Relaxed surfaces of Sr4Zr2SiGeO12 (R-3)

Miller indices refer to the conventional cell with roughly a = 5.6 Å, c = 27.2 Å. A slab's termination, or an adsorbate's site, needn't be the most stable one. Unless it was free, the lattice is the bulk crystal's, which may come from another functional.

A (10-17) slab (4 Ge, 48 O, 4 Si, 16 Sr and 8 Zr atoms), relaxed in r2SCAN with the first 29 atoms held:
80
Lattice="5.5466 0 0 -2.7733 14.4105 0 0 0 27.485" pbc="T T F"
Zr 0 11.775 11.75
O -1.413 10.318 12.14
Sr 0 3.204 12.166
O 1.476 10.403 12.209
O 2.728 3.236 12.316
Ge 2.773 9.073 12.546
O 0.046 0.5 12.776
Sr 2.773 0.532 12.926
O -1.476 7.744 12.883
O 1.413 7.829 12.952
Zr 0 6.371 13.342
O 4.08 4.935 13.689
O 1.512 4.996 13.738
O -0.063 12.306 13.747
Sr 2.773 12.277 13.677
Si 2.773 3.736 14.056
O 1.467 2.537 14.423
O 4.034 2.476 14.373
Sr 0 9.606 14.434
O 2.836 9.577 14.365
Zr 0 1.101 14.769
Sr 2.773 6.94 15.186
O -1.298 14.139 15.228
O 1.361 14.054 15.159
O -0.046 6.972 15.335
Ge 0 12.809 15.565
O 2.819 4.236 15.795
Sr 0 4.268 15.945
O 1.298 11.48 15.902
O -0.066 11.772 7.408
O 1.339 9.477 8.276
Si 0.004 10.448 8.258
O 2.865 1.737 8.372
O -1.33 9.481 8.394
Sr -0.042 1.907 8.561
Zr 2.755 7.989 8.79
Sr -0.006 13.777 8.969
O 1.305 6.604 9.091
O 4.236 6.637 9.178
O 2.722 13.941 9.287
Ge 0.002 5.384 9.62
O 1.241 4.007 9.705
O 4.258 4.064 9.8
O 0.084 11.072 9.827
Sr 2.771 11.393 9.786
Zr 2.765 2.602 10.14
O 1.287 1.238 10.693
Sr -0.012 8.498 10.718
O 2.7 8.534 10.672
O 4.289 1.296 10.762
Si 5.539 0.008 10.99
O -1.5 13.135 11.328
Sr 2.779 5.739 11.399
O 0.073 5.831 11.361
O 1.466 13.19 11.389
O -1.351 11.626 16.032
Zr 2.781 10.104 16.404
Sr 2.765 1.704 16.62
O 1.348 8.619 16.686
O -1.234 8.744 16.728
O -0.139 1.624 16.756
Si 0 7.481 17.086
O 1.223 6.134 17.368
O 4.204 6.273 17.412
Sr 2.78 13.27 17.357
O 0.151 13.424 17.437
Zr 2.78 4.826 17.96
O 1.373 3.294 18.319
O 2.698 10.623 18.332
O 4.393 3.558 18.358
Sr 0.03 10.598 18.391
Ge -0.014 2.103 18.485
O 0.047 7.95 18.809
Sr 2.765 8 18.811
O 1.141 0.705 18.907
O 4.227 1.062 19.205
Zr 0.009 14.094 19.324
Sr 0.028 5.599 19.538
O 2.668 5.715 19.723
O -0.036 12.381 20.079

A (10-17) slab (4 Ge, 48 O, 4 Si, 16 Sr and 8 Zr atoms), relaxed in r2SCAN with the first 30 atoms held:
80
Lattice="5.5466 0 0 -2.7733 14.4105 0 0 0 27.2468" pbc="T T F"
Zr 0 9.574 11.515
Sr 0 1.069 11.85
O 2.71 1.098 11.92
O -1.467 8.137 11.862
O 1.512 8.199 11.912
Si 2.773 6.939 12.229
O 4.034 5.678 12.546
O 2.836 12.779 12.538
O 1.467 5.74 12.596
Sr 0 12.809 12.607
Zr 0 4.303 12.942
O 4.134 2.846 13.333
O 1.476 2.931 13.401
Sr 2.773 10.143 13.359
O -0.046 10.175 13.508
Ge 2.773 1.601 13.738
O 2.819 7.439 13.968
O 4.071 0.272 14.076
O 1.413 0.357 14.144
Sr 0 7.47 14.118
Zr 2.773 13.31 14.534
O -0.063 4.834 14.939
Sr 2.773 4.805 14.869
O -1.261 11.935 14.931
O 1.307 11.873 14.881
Si 0 10.675 15.248
Sr 0 2.134 15.627
O 2.836 2.105 15.557
O 1.261 9.414 15.565
O -1.307 9.476 15.615
Ge 0 8.337 7.663
O 0.103 14.099 8.031
O 1.372 7.203 8.15
O -1.381 7.235 8.206
Sr 2.732 14.231 8.237
Zr 2.768 5.778 8.583
O 1.268 4.387 8.909
O 4.306 4.414 8.945
O 2.726 11.75 8.891
Sr 0.015 11.806 8.982
O 1.18 1.947 9.369
Si 0.007 3.267 9.393
O 0.048 9.159 9.439
O 4.318 1.997 9.474
Sr 2.772 9.127 9.575
Zr 2.765 0.63 9.761
Sr 0.001 6.402 10.295
O -1.429 13.571 10.332
O 1.459 13.622 10.414
O 2.733 6.379 10.479
Ge 2.773 12.28 10.689
O 0.062 3.64 11.022
Sr 2.78 3.675 11.126
O -1.455 10.959 11.085
O 1.418 11.016 11.145
Zr 2.772 8.025 16.013
O 1.37 6.546 16.341
Sr -0.006 13.976 16.287
O 4.238 6.633 16.415
O 2.693 13.951 16.469
Ge 0.001 5.332 16.784
O 1.294 3.958 17.076
O 0.057 11.241 17.056
O 4.199 4.033 17.154
Sr 2.78 11.042 17.151
Zr 2.777 2.599 17.718
O 2.691 8.542 17.939
O 1.235 1.182 18.005
Sr 0.015 8.466 18.042
O 4.357 1.244 18.103
Si 2.763 14.373 18.08
Sr 2.758 5.854 18.481
O 0.055 5.843 18.608
O -1.567 13.194 18.56
O 1.551 13.236 18.65
Zr -0.002 12.008 18.895
Sr 0.035 3.412 19.252
O 2.672 3.529 19.453
O -0.859 10.274 19.657
O 0.648 10.264 19.777

A (10-14) slab (3 Ge, 36 O, 3 Si, 12 Sr and 6 Zr atoms), relaxed in r2SCAN with the first 20 atoms held:
60
Lattice="5.5466 0 0 0 11.0933 0 0 0 25.4079" pbc="T T F"
O 0.046 0.008 11.622
O 0.063 5.537 11.699
Sr 0 2.776 11.771
Sr 2.773 5.546 11.774
Sr 0 8.322 11.772
O 2.71 8.331 11.847
Sr 2.773 11.091 11.775
O 2.728 2.766 11.924
Zr 0 0.044 13.703
O 4.034 1.475 13.696
Si 2.773 2.774 13.734
O 4.08 4.027 13.707
O 4.071 6.949 13.697
Ge 2.773 8.32 13.734
O 4.134 9.628 13.682
O 1.467 1.52 13.761
O 1.512 4.073 13.772
Zr 0 5.504 13.765
O 1.413 7.012 13.786
O 1.476 9.691 13.771
O 2.839 8.42 7.715
O 2.835 2.713 7.757
O 5.485 5.514 7.861
Sr 2.802 0.016 7.997
O 5.505 0.014 7.992
Sr 5.527 2.725 8.01
Sr 2.807 5.51 8.002
Sr 5.525 8.383 7.991
Ge 0.004 5.544 9.738
O 1.355 6.865 9.729
Si 0.003 0.002 9.774
O 1.301 1.264 9.798
Zr 2.77 2.725 9.817
O 1.317 4.185 9.767
O 4.195 4.223 9.847
O 4.239 6.907 9.815
Zr 2.77 8.366 9.76
O 1.269 9.804 9.781
O 4.252 9.832 9.844
O 4.277 1.294 9.856
O 2.81 2.786 15.631
O 5.494 0.01 15.748
O 2.829 8.304 15.704
Sr 2.77 0.002 15.828
Sr 0.006 2.76 15.803
Sr 2.771 5.547 15.777
O 5.506 5.539 15.784
Sr 0.011 8.332 15.81
Si 5.544 5.544 17.461
Ge 5.542 0.001 17.557
Zr 2.785 2.833 17.639
O 1.261 4.292 17.62
O 1.267 6.795 17.628
O 1.322 1.333 17.652
O 4.225 1.339 17.7
O 4.283 4.291 17.656
O 4.293 6.794 17.679
Zr 2.789 8.259 17.69
O 1.323 9.76 17.661
O 4.23 9.763 17.725

A (11-20) slab (8 Ge, 96 O, 8 Si, 32 Sr and 16 Zr atoms), relaxed in r2SCAN with the first 64 atoms held:
160
Lattice="9.6072 0 0 3.2027 18.115 0 0 0 26.7445" pbc="T T F"
O 9.48 3.477 11.94
O 3.148 7.976 11.923
O 6.277 12.535 11.94
O 9.553 17.034 11.923
Ge 4.804 0 11.986
O 3.257 1.081 12.049
Sr 8.003 1.131 11.986
Zr 1.551 2.247 11.986
Sr 4.805 3.397 11.986
Si 8.006 4.529 11.986
O 6.533 5.58 12.031
Sr 1.6 5.66 11.986
Zr 4.854 6.811 11.986
Sr 8.009 7.926 11.986
Ge 1.601 9.058 11.986
O 9.662 10.139 12.049
Sr 4.801 10.189 11.986
Zr 7.956 11.304 11.986
Sr 11.21 12.455 11.986
Si 4.804 13.586 11.986
O 3.33 14.638 12.031
Sr 8.005 14.718 11.986
Zr 11.259 15.868 11.986
Sr 4.807 16.984 11.986
O 7.287 3.446 13.247
O 4.085 12.504 13.247
O 5.601 1.038 13.346
O 8.752 5.536 13.292
O 10.447 7.917 13.283
O 2.399 10.096 13.346
O 5.549 14.594 13.292
O 7.245 16.974 13.283
O 2.405 3.491 13.398
O 8.81 12.548 13.398
O 0.719 1.082 13.498
O 3.964 5.67 13.461
O 5.659 8.05 13.452
O 7.124 10.14 13.498
O 10.369 14.727 13.461
O 12.064 17.107 13.452
O 4.749 3.448 14.696
O 7.878 8.006 14.713
O 11.154 12.505 14.696
O 4.676 17.064 14.713
Si 0 0 14.759
Sr 3.201 1.132 14.759
O 8.134 1.051 14.805
Zr 6.455 2.282 14.759
Sr 9.61 3.398 14.759
Ge 3.202 4.529 14.759
O 1.656 5.61 14.822
Sr 6.402 5.66 14.759
Zr 9.557 6.775 14.759
Sr 3.204 7.926 14.759
Si 6.405 9.058 14.759
O 4.931 10.109 14.805
Sr 9.606 10.189 14.759
Zr 3.253 11.34 14.759
Sr 6.408 12.455 14.759
Ge 9.607 13.586 14.759
Sr 3.2 14.718 14.759
O 8.061 14.667 14.822
Zr 6.355 15.833 14.759
Sr 9.609 16.983 14.759
Sr 3.991 1.99 6.914
O 6.128 1.288 7.618
O 7.094 17.864 7.625
O 10.413 7.946 7.834
O 2.453 3.484 7.915
O 2.492 10.102 7.906
O 4.425 12.681 7.978
O 8.54 5.235 8.079
O 5.644 15.332 8.087
O 3.98 17.734 8.316
O 8.804 14.558 8.369
O 7.6 8.122 8.807
Zr 5.893 17.021 8.804
Sr 9.145 17.104 8.795
O 4.904 3.632 8.869
O 5.19 9.822 8.92
Sr 9.973 10.062 8.948
Sr 6.514 13.304 8.915
Sr 9.802 3.513 9.037
Zr 9.536 6.731 8.959
Zr 3.526 11.295 8.951
O 11.192 12.61 8.955
Sr 2.937 8.014 9.067
O 8.339 1.276 9.231
Zr 6.395 2.267 9.232
Sr 3.501 14.532 9.178
Ge 3.141 4.403 9.268
O 1.724 5.627 9.306
Sr 6.545 5.651 9.336
Ge 9.79 13.548 9.341
Si 9.461 0.152 9.497
Si 6.451 9.014 9.515
O 4.111 5.617 10.344
O 8.728 12.471 10.307
O 12.024 16.993 10.309
O 5.737 7.91 10.513
O 7.183 17.075 10.522
O 0.825 0.857 10.611
O 5.661 1.121 10.644
O 10.334 8.027 10.621
O 7.205 10.022 10.552
O 10.391 14.615 10.622
O 2.524 3.451 10.657
O 7.256 3.539 10.673
O 2.42 10.172 10.685
O 8.708 5.668 10.811
O 4.01 12.525 10.757
O 5.493 14.687 10.785
O 12.108 16.975 15.933
O 5.716 7.957 15.96
O 7.199 10.118 15.988
O 0.75 0.99 16.071
O 5.482 1.078 16.088
O 2.345 3.408 16.1
O 7.181 3.672 16.133
O 10.425 8.028 16.122
O 8.789 12.471 16.06
O 10.482 14.617 16.124
O 4.026 5.568 16.223
O 4.004 12.622 16.192
O 5.471 14.734 16.232
O 8.792 5.651 16.436
O 2.48 10.173 16.438
O 7.097 17.027 16.401
Si 8.153 4.376 17.247
Si 4.758 13.63 17.229
Ge 11.026 9.096 17.404
Sr 4.664 16.993 17.409
O 9.484 17.017 17.439
Ge 4.865 0.126 17.477
Zr 1.611 2.262 17.513
O 9.274 3.253 17.513
Sr 7.708 8.112 17.566
Sr 7.811 1.016 17.708
Sr 8.272 14.63 17.677
Sr 4.695 9.34 17.83
O 9.624 10.034 17.789
Zr 7.683 11.349 17.793
Sr 10.843 12.581 17.796
O 6.019 12.821 17.824
Zr 11.28 15.913 17.785
O 3.102 0.897 17.875
Sr 2.064 5.54 17.949
Zr 5.316 5.622 17.941
O 3.609 14.522 17.937
O 7.229 4.909 18.429
O 2.405 8.086 18.375
O 5.565 7.312 18.657
O 12.276 17.409 18.665
O 5.553 1.045 18.83
O 6.784 9.963 18.767
O 8.717 12.541 18.839
O 10.403 14.698 18.911
O 1.878 3.241 19.127
O 4.114 4.78 19.12
Sr 4.015 2.539 19.831
